Relaxed crystal structures

Na2PtH2F8 (C2/m), relaxed in r2SCAN:
{"group": "C2/m", "cell": {"a": 7.362, "b": 8.111, "c": 5.448, "beta": 114.27}, "sites": [["Na", "4g", 0, 0.268, 0], ["Pt", "2c", 0, 0, 0.5], ["H", "4i", 0.3588, 0, 0.2852], ["F", "4i", 0.1429, 0, 0.2676], ["F", "4i", 0.4712, 0, 0.2399], ["F", "8j", 0.1649, 0.1704, 0.739]]}

Na16Pt7SnH16F64 (C2/m), relaxed in r2SCAN:
{"group": "C2/m", "cell": {"a": 14.717, "b": 16.24, "c": 10.919, "beta": 114.29}, "sites": [["Na", "8j", 0.0005, 0.1335, 0.2505], ["Na", "8j", 0.0005, 0.3647, 0.7529], ["Na", "8j", 0.2495, 0.1158, 0.7495], ["Na", "8j", 0.2499, 0.3834, 0.7508], ["Pt", "2a", 0, 0, 0], ["Pt", "2b", 0, 0.5, 0], ["Pt", "2c", 0, 0, 0.5], ["Pt", "4e", 0.25, 0.25, 0], ["Pt", "4f", 0.25, 0.25, 0.5], ["Sn", "2d", 0, 0.5, 0.5], ["H", "4i", 0.1792, 0, 0.893], ["H", "4i", 0.181, 0, 0.3942], ["H", "4i", 0.3204, 0, 0.107], ["H", "4i", 0.3224, 0, 0.6144], ["H", "8j", 0.0709, 0.249, 0.1072], ["H", "8j", 0.0707, 0.2498, 0.6078], ["F", "4i", 0.0711, 0, 0.8836], ["F", "4i", 0.0721, 0, 0.3849], ["F", "4i", 0.2359, 0, 0.3689], ["F", "4i", 0.2357, 0, 0.871], ["F", "4i", 0.263, 0, 0.6311], ["F", "4i", 0.2646, 0, 0.1304], ["F", "4i", 0.424, 0, 0.6149], ["F", "4i", 0.4292, 0, 0.1168], ["F", "8j", 0.0143, 0.2499, 0.6303], ["F", "8j", 0.0146, 0.2491, 0.1297], ["F", "8j", 0.082, 0.0852, 0.6197], ["F", "8j", 0.0826, 0.0851, 0.1191], ["F", "8j", 0.0832, 0.4142, 0.6212], ["F", "8j", 0.0826, 0.4147, 0.1187], ["F", "8j", 0.1673, 0.1653, 0.8799], ["F", "8j", 0.1671, 0.3349, 0.3804], ["F", "8j", 0.1681, 0.1648, 0.3804], ["F", "8j", 0.1675, 0.3356, 0.8823], ["F", "8j", 0.1785, 0.2492, 0.6159], ["F", "8j", 0.1788, 0.2492, 0.1163]]}

Na15Pt8InH16F64 (C2), relaxed in r2SCAN:
{"group": "C2", "cell": {"a": 14.791, "b": 16.444, "c": 10.931, "beta": 114.17}, "sites": [["Na", "2a", 0, 0, 0], ["Na", "2a", 0, 0.227, 0], ["Na", "2a", 0, 0.4987, 0], ["Na", "2a", 0, 0.7297, 0], ["Na", "2b", 0, 0.001, 0.5], ["Na", "2b", 0, 0.2299, 0.5], ["Na", "2b", 0, 0.7395, 0.5], ["Na", "4c", 0.2484, 0.7503, 0.9992], ["Na", "4c", 0.2481, 0.98, 0.5], ["Na", "4c", 0.2489, 0.25, 0.4976], ["Na", "4c", 0.25, 0.4814, 0.9998], ["Pt", "4c", 0.0012, 0.8668, 0.249], ["Pt", "4c", 0.0016, 0.3593, 0.2419], ["Pt", "4c", 0.2461, 0.1182, 0.2467], ["Pt", "4c", 0.2495, 0.6153, 0.2504], ["In", "2b", 0, 0.4978, 0.5], ["H", "4c", 0.0697, 0.1166, 0.3571], ["H", "4c", 0.0712, 0.1146, 0.8571], ["H", "4c", 0.0718, 0.6273, 0.353], ["H", "4c", 0.0742, 0.616, 0.8617], ["H", "4c", 0.178, 0.3607, 0.6459], ["H", "4c", 0.178, 0.8652, 0.6434], ["H", "4c", 0.1782, 0.8667, 0.1407], ["H", "4c", 0.1804, 0.3641, 0.1391], ["F", "4c", 0.014, 0.1154, 0.3805], ["F", "4c", 0.0137, 0.6308, 0.3715], ["F", "4c", 0.0151, 0.1137, 0.8794], ["F", "4c", 0.0186, 0.6141, 0.8849], ["F", "4c", 0.0698, 0.8658, 0.635], ["F", "4c", 0.071, 0.3515, 0.644], ["F", "4c", 0.0724, 0.8678, 0.1332], ["F", "4c", 0.0727, 0.3631, 0.1265], ["F", "4c", 0.0792, 0.7816, 0.8692], ["F", "4c", 0.0818, 0.4443, 0.8738], ["F", "4c", 0.0816, 0.9519, 0.3674], ["F", "4c", 0.0833, 0.2758, 0.8739], ["F", "4c", 0.0827, 0.9495, 0.8713], ["F", "4c", 0.0844, 0.2752, 0.3596], ["F", "4c", 0.0857, 0.7847, 0.3698], ["F", "4c", 0.0889, 0.4438, 0.3538], ["F", "4c", 0.1652, 0.0337, 0.1268], ["F", "4c", 0.1659, 0.2036, 0.1269], ["F", "4c", 0.168, 0.5316, 0.1299], ["F", "4c", 0.1679, 0.6999, 0.1316], ["F", "4c", 0.1687, 0.0311, 0.6306], ["F", "4c", 0.1689, 0.199, 0.6289], ["F", "4c", 0.1706, 0.7013, 0.6323], ["F", "4c", 0.1727, 0.5331, 0.6336], ["F", "4c", 0.1755, 0.1176, 0.3635], ["F", "4c", 0.1772, 0.6153, 0.3653], ["F", "4c", 0.1784, 0.1151, 0.8641], ["F", "4c", 0.181, 0.6174, 0.8679], ["F", "4c", 0.2301, 0.3648, 0.6162], ["F", "4c", 0.2325, 0.8653, 0.6181], ["F", "4c", 0.2353, 0.8662, 0.1204], ["F", "4c", 0.2383, 0.3657, 0.1208]]}

Na15CuPt8H16F64 (C2), relaxed in r2SCAN:
{"group": "C2", "cell": {"a": 14.659, "b": 16.239, "c": 10.886, "beta": 114.35}, "sites": [["Na", "2a", 0, 0, 0], ["Na", "2a", 0, 0.2302, 0], ["Na", "2a", 0, 0.4997, 0], ["Na", "2a", 0, 0.7324, 0], ["Na", "2b", 0, 0.0006, 0.5], ["Na", "2b", 0, 0.2323, 0.5], ["Na", "2b", 0, 0.7359, 0.5], ["Na", "4c", 0.2477, 0.4845, 0.5012], ["Na", "4c", 0.249, 0.2493, 0.0015], ["Na", "4c", 0.2494, 0.9817, 0.9996], ["Na", "4c", 0.2498, 0.7518, 0.5009], ["Cu", "2b", 0, 0.5054, 0.5], ["Pt", "4c", 0.0001, 0.8671, 0.7501], ["Pt", "4c", 0.0024, 0.3678, 0.7476], ["Pt", "4c", 0.2459, 0.6158, 0.7476], ["Pt", "4c", 0.2495, 0.6165, 0.2498], ["H", "4c", 0.0689, 0.1153, 0.8552], ["H", "4c", 0.0701, 0.618, 0.3572], ["H", "4c", 0.0707, 0.6164, 0.8593], ["H", "4c", 0.074, 0.1153, 0.3604], ["H", "4c", 0.1784, 0.3677, 0.1438], ["H", "4c", 0.1804, 0.3669, 0.6417], ["H", "4c", 0.1801, 0.8651, 0.1423], ["H", "4c", 0.181, 0.8691, 0.6429], ["F", "4c", 0.013, 0.1149, 0.8789], ["F", "4c", 0.0128, 0.6158, 0.8793], ["F", "4c", 0.0136, 0.6194, 0.3802], ["F", "4c", 0.0168, 0.1167, 0.3812], ["F", "4c", 0.0713, 0.3738, 0.1385], ["F", "4c", 0.0712, 0.4549, 0.3803], ["F", "4c", 0.0715, 0.8668, 0.1336], ["F", "4c", 0.072, 0.8675, 0.634], ["F", "4c", 0.0753, 0.3608, 0.6335], ["F", "4c", 0.0793, 0.2821, 0.872], ["F", "4c", 0.0827, 0.2829, 0.3707], ["F", "4c", 0.0828, 0.782, 0.3694], ["F", "4c", 0.0827, 0.7818, 0.8696], ["F", "4c", 0.0827, 0.9522, 0.3697], ["F", "4c", 0.0829, 0.9522, 0.8696], ["F", "4c", 0.0858, 0.4528, 0.8665], ["F", "4c", 0.1534, 0.5327, 0.6252], ["F", "4c", 0.166, 0.1997, 0.1317], ["F", "4c", 0.1662, 0.7034, 0.6301], ["F", "4c", 0.1672, 0.7017, 0.1301], ["F", "4c", 0.1679, 0.0313, 0.6304], ["F", "4c", 0.1679, 0.5313, 0.129], ["F", "4c", 0.1688, 0.2015, 0.6291], ["F", "4c", 0.1724, 0.029, 0.135], ["F", "4c", 0.1764, 0.6147, 0.3645], ["F", "4c", 0.1774, 0.1178, 0.8644], ["F", "4c", 0.1772, 0.6188, 0.8679], ["F", "4c", 0.1836, 0.1127, 0.3708], ["F", "4c", 0.2345, 0.3658, 0.1204], ["F", "4c", 0.2363, 0.8645, 0.119], ["F", "4c", 0.2374, 0.8691, 0.6201], ["F", "4c", 0.2379, 0.3689, 0.6208]]}

Na16Pt7ZrH16F64 (C2/m), relaxed in r2SCAN:
{"group": "C2/m", "cell": {"a": 14.716, "b": 16.27, "c": 10.94, "beta": 114.28}, "sites": [["Na", "8j", 0.001, 0.1331, 0.2509], ["Na", "8j", 0.001, 0.3635, 0.755], ["Na", "8j", 0.2491, 0.1157, 0.7493], ["Na", "8j", 0.2498, 0.117, 0.2479], ["Pt", "2a", 0, 0, 0], ["Pt", "2b", 0, 0.5, 0], ["Pt", "2c", 0, 0, 0.5], ["Pt", "4e", 0.25, 0.25, 0], ["Pt", "4f", 0.25, 0.25, 0.5], ["Zr", "2d", 0, 0.5, 0.5], ["H", "4i", 0.1791, 0, 0.8932], ["H", "4i", 0.1824, 0, 0.3954], ["H", "4i", 0.3205, 0, 0.107], ["H", "4i", 0.3232, 0, 0.6191], ["H", "8j", 0.0712, 0.2481, 0.1072], ["H", "8j", 0.0707, 0.2494, 0.6082], ["F", "4i", 0.0709, 0, 0.8835], ["F", "4i", 0.0728, 0, 0.3859], ["F", "4i", 0.2357, 0, 0.8715], ["F", "4i", 0.2366, 0, 0.3688], ["F", "4i", 0.2621, 0, 0.6323], ["F", "4i", 0.2648, 0, 0.1306], ["F", "4i", 0.4215, 0, 0.6156], ["F", "4i", 0.4295, 0, 0.117], ["F", "8j", 0.0143, 0.2496, 0.6305], ["F", "8j", 0.0148, 0.2484, 0.1294], ["F", "8j", 0.0816, 0.085, 0.62], ["F", "8j", 0.0826, 0.085, 0.1189], ["F", "8j", 0.0826, 0.4147, 0.1182], ["F", "8j", 0.0842, 0.4127, 0.6247], ["F", "8j", 0.1671, 0.1658, 0.8794], ["F", "8j", 0.1668, 0.3346, 0.3807], ["F", "8j", 0.1676, 0.3359, 0.884], ["F", "8j", 0.1686, 0.1649, 0.38], ["F", "8j", 0.1783, 0.2482, 0.6155], ["F", "8j", 0.1791, 0.2486, 0.1164]]}

Na15AgPt8H16F64 (C2), relaxed in r2SCAN:
{"group": "C2", "cell": {"a": 14.745, "b": 16.284, "c": 10.921, "beta": 114.27}, "sites": [["Na", "2a", 0, 0, 0], ["Na", "2a", 0, 0.2305, 0], ["Na", "2a", 0, 0.4998, 0], ["Na", "2a", 0, 0.7318, 0], ["Na", "2b", 0, 0.0006, 0.5], ["Na", "2b", 0, 0.232, 0.5], ["Na", "2b", 0, 0.7348, 0.5], ["Na", "4c", 0.2495, 0.2501, 0.4991], ["Na", "4c", 0.2491, 0.7503, 0.9998], ["Na", "4c", 0.2493, 0.9818, 0.5004], ["Na", "4c", 0.2498, 0.4823, 0.9997], ["Ag", "2b", 0, 0.4976, 0.5], ["Pt", "4c", 0.0005, 0.8666, 0.2498], ["Pt", "4c", 0.0006, 0.3638, 0.2466], ["Pt", "4c", 0.2483, 0.1169, 0.2487], ["Pt", "4c", 0.25, 0.1161, 0.7497], ["H", "4c", 0.0698, 0.1167, 0.357], ["H", "4c", 0.0709, 0.1158, 0.8574], ["H", "4c", 0.0712, 0.6161, 0.8581], ["H", "4c", 0.0713, 0.6208, 0.3555], ["H", "4c", 0.1788, 0.3653, 0.6433], ["H", "4c", 0.1791, 0.866, 0.6432], ["H", "4c", 0.1791, 0.8667, 0.1423], ["H", "4c", 0.1798, 0.3653, 0.141], ["F", "4c", 0.0135, 0.623, 0.3745], ["F", "4c", 0.0139, 0.1162, 0.3801], ["F", "4c", 0.0147, 0.1155, 0.8799], ["F", "4c", 0.0161, 0.6156, 0.8826], ["F", "4c", 0.0708, 0.3622, 0.6374], ["F", "4c", 0.0709, 0.8662, 0.6343], ["F", "4c", 0.0718, 0.3644, 0.1307], ["F", "4c", 0.0718, 0.867, 0.1338], ["F", "4c", 0.0812, 0.7813, 0.8692], ["F", "4c", 0.0821, 0.4489, 0.8719], ["F", "4c", 0.0821, 0.9519, 0.3687], ["F", "4c", 0.083, 0.2791, 0.3661], ["F", "4c", 0.0829, 0.279, 0.8711], ["F", "4c", 0.0827, 0.9509, 0.8702], ["F", "4c", 0.0839, 0.7827, 0.37], ["F", "4c", 0.0845, 0.4492, 0.3631], ["F", "4c", 0.166, 0.0323, 0.1284], ["F", "4c", 0.1674, 0.2027, 0.1296], ["F", "4c", 0.1677, 0.0311, 0.6306], ["F", "4c", 0.1679, 0.2009, 0.6301], ["F", "4c", 0.1678, 0.5312, 0.1308], ["F", "4c", 0.1676, 0.7011, 0.1313], ["F", "4c", 0.1685, 0.7009, 0.6305], ["F", "4c", 0.1714, 0.5308, 0.6327], ["F", "4c", 0.1769, 0.1171, 0.3647], ["F", "4c", 0.1787, 0.1161, 0.8656], ["F", "4c", 0.1786, 0.6159, 0.3664], ["F", "4c", 0.1795, 0.6162, 0.8663], ["F", "4c", 0.2335, 0.3661, 0.6178], ["F", "4c", 0.2348, 0.866, 0.6199], ["F", "4c", 0.2357, 0.8665, 0.1207], ["F", "4c", 0.2367, 0.3662, 0.12]]}

Na16Pt7TiH16F64 (C2/m), relaxed in r2SCAN:
{"group": "C2/m", "cell": {"a": 14.72, "b": 16.211, "c": 10.886, "beta": 114.36}, "sites": [["Na", "8j", 0.0002, 0.134, 0.2499], ["Na", "8j", 0, 0.3664, 0.2506], ["Na", "8j", 0.2486, 0.3839, 0.7484], ["Na", "8j", 0.25, 0.1156, 0.7499], ["Pt", "2a", 0, 0, 0], ["Pt", "2b", 0, 0.5, 0], ["Pt", "2c", 0, 0, 0.5], ["Pt", "4e", 0.25, 0.25, 0], ["Pt", "4f", 0.25, 0.25, 0.5], ["Ti", "2d", 0, 0.5, 0.5], ["H", "4i", 0.1795, 0, 0.3928], ["H", "4i", 0.1796, 0, 0.8934], ["H", "4i", 0.3214, 0, 0.1083], ["H", "4i", 0.324, 0, 0.6119], ["H", "8j", 0.0706, 0.2501, 0.1076], ["H", "8j", 0.0707, 0.2502, 0.6075], ["F", "4i", 0.0714, 0, 0.3838], ["F", "4i", 0.0715, 0, 0.8838], ["F", "4i", 0.2349, 0, 0.3686], ["F", "4i", 0.2362, 0, 0.8716], ["F", "4i", 0.2657, 0, 0.1319], ["F", "4i", 0.2662, 0, 0.6319], ["F", "4i", 0.4249, 0, 0.6059], ["F", "4i", 0.4304, 0, 0.1187], ["F", "8j", 0.0143, 0.2502, 0.1302], ["F", "8j", 0.0144, 0.2507, 0.6299], ["F", "8j", 0.0802, 0.4186, 0.6149], ["F", "8j", 0.0825, 0.0853, 0.6196], ["F", "8j", 0.0828, 0.0853, 0.1194], ["F", "8j", 0.0826, 0.4146, 0.1191], ["F", "8j", 0.1674, 0.1648, 0.8802], ["F", "8j", 0.1673, 0.335, 0.3798], ["F", "8j", 0.1674, 0.3354, 0.8805], ["F", "8j", 0.1675, 0.1646, 0.3808], ["F", "8j", 0.1784, 0.2506, 0.616], ["F", "8j", 0.1787, 0.25, 0.1164]]}

Na15TlPt8H16F64 (C2), relaxed in r2SCAN:
{"group": "C2", "cell": {"a": 14.836, "b": 16.493, "c": 10.929, "beta": 114.13}, "sites": [["Na", "2a", 0, 0, 0], ["Na", "2a", 0, 0.2278, 0], ["Na", "2a", 0, 0.4985, 0], ["Na", "2a", 0, 0.7295, 0], ["Na", "2b", 0, 0.002, 0.5], ["Na", "2b", 0, 0.2302, 0.5], ["Na", "2b", 0, 0.7404, 0.5], ["Na", "4c", 0.2475, 0.7518, 0.0004], ["Na", "4c", 0.2474, 0.9768, 0.5028], ["Na", "4c", 0.2479, 0.2486, 0.4966], ["Na", "4c", 0.2495, 0.4822, 0.9993], ["Tl", "2b", 0, 0.501, 0.5], ["Pt", "4c", 0.002, 0.3588, 0.2416], ["Pt", "4c", 0.0016, 0.8675, 0.2491], ["Pt", "4c", 0.2434, 0.1172, 0.2451], ["Pt", "4c", 0.2496, 0.6154, 0.2505], ["H", "4c", 0.0671, 0.1174, 0.3548], ["H", "4c", 0.0724, 0.1156, 0.8586], ["H", "4c", 0.0718, 0.6321, 0.3498], ["H", "4c", 0.074, 0.6151, 0.861], ["H", "4c", 0.1771, 0.3598, 0.6447], ["H", "4c", 0.1771, 0.8633, 0.6443], ["H", "4c", 0.1783, 0.8684, 0.1418], ["H", "4c", 0.1801, 0.364, 0.1379], ["F", "4c", 0.0121, 0.1157, 0.3796], ["F", "4c", 0.0125, 0.6373, 0.3643], ["F", "4c", 0.0161, 0.1149, 0.8802], ["F", "4c", 0.0205, 0.6139, 0.8881], ["F", "4c", 0.0698, 0.3533, 0.6432], ["F", "4c", 0.0696, 0.8653, 0.6351], ["F", "4c", 0.0726, 0.3607, 0.1257], ["F", "4c", 0.0727, 0.8693, 0.1335], ["F", "4c", 0.0781, 0.7822, 0.8691], ["F", "4c", 0.0804, 0.4441, 0.8736], ["F", "4c", 0.081, 0.9525, 0.3674], ["F", "4c", 0.0835, 0.2746, 0.3591], ["F", "4c", 0.0831, 0.9492, 0.8715], ["F", "4c", 0.0845, 0.2762, 0.8737], ["F", "4c", 0.0873, 0.7868, 0.371], ["F", "4c", 0.0912, 0.4419, 0.3522], ["F", "4c", 0.1607, 0.0359, 0.1215], ["F", "4c", 0.1684, 0.1986, 0.6291], ["F", "4c", 0.1679, 0.5319, 0.1304], ["F", "4c", 0.1683, 0.7, 0.1324], ["F", "4c", 0.1689, 0.0311, 0.6312], ["F", "4c", 0.1696, 0.2049, 0.1282], ["F", "4c", 0.1704, 0.697, 0.63], ["F", "4c", 0.1714, 0.1206, 0.3594], ["F", "4c", 0.1779, 0.6158, 0.3658], ["F", "4c", 0.1791, 0.115, 0.8649], ["F", "4c", 0.1815, 0.6133, 0.8658], ["F", "4c", 0.1863, 0.5282, 0.6401], ["F", "4c", 0.2286, 0.3625, 0.6139], ["F", "4c", 0.2319, 0.8628, 0.6199], ["F", "4c", 0.2353, 0.8677, 0.1217], ["F", "4c", 0.2376, 0.3666, 0.1192]]}

Na16Pt7GeH16F64 (C2/m), relaxed in r2SCAN:
{"group": "C2/m", "cell": {"a": 14.716, "b": 16.189, "c": 10.864, "beta": 114.39}, "sites": [["Na", "8j", 0.0001, 0.1344, 0.7506], ["Na", "8j", 0.0004, 0.3678, 0.2531], ["Na", "8j", 0.2476, 0.3845, 0.7466], ["Na", "8j", 0.2496, 0.3843, 0.2497], ["Pt", "2a", 0, 0, 0], ["Pt", "2b", 0, 0.5, 0], ["Pt", "2c", 0, 0, 0.5], ["Pt", "4e", 0.25, 0.25, 0], ["Pt", "4f", 0.25, 0.25, 0.5], ["Ge", "2d", 0, 0.5, 0.5], ["H", "4i", 0.178, 0, 0.3914], ["H", "4i", 0.1796, 0, 0.8931], ["H", "4i", 0.3215, 0, 0.1083], ["H", "4i", 0.3231, 0, 0.6062], ["H", "8j", 0.0703, 0.251, 0.1078], ["H", "8j", 0.0707, 0.2503, 0.607], ["F", "4i", 0.0708, 0, 0.3829], ["F", "4i", 0.0716, 0, 0.8838], ["F", "4i", 0.2344, 0, 0.369], ["F", "4i", 0.2362, 0, 0.871], ["F", "4i", 0.2657, 0, 0.1318], ["F", "4i", 0.2679, 0, 0.6311], ["F", "4i", 0.428, 0, 0.6029], ["F", "4i", 0.4302, 0, 0.1186], ["F", "8j", 0.0141, 0.251, 0.1305], ["F", "8j", 0.0144, 0.2509, 0.6297], ["F", "8j", 0.0779, 0.4213, 0.61], ["F", "8j", 0.0829, 0.0854, 0.1197], ["F", "8j", 0.0829, 0.0855, 0.6194], ["F", "8j", 0.0826, 0.4146, 0.1196], ["F", "8j", 0.1672, 0.1644, 0.3811], ["F", "8j", 0.1675, 0.1644, 0.8806], ["F", "8j", 0.1673, 0.3351, 0.879], ["F", "8j", 0.1675, 0.3351, 0.3795], ["F", "8j", 0.1784, 0.2515, 0.6162], ["F", "8j", 0.1785, 0.2507, 0.1163]]}
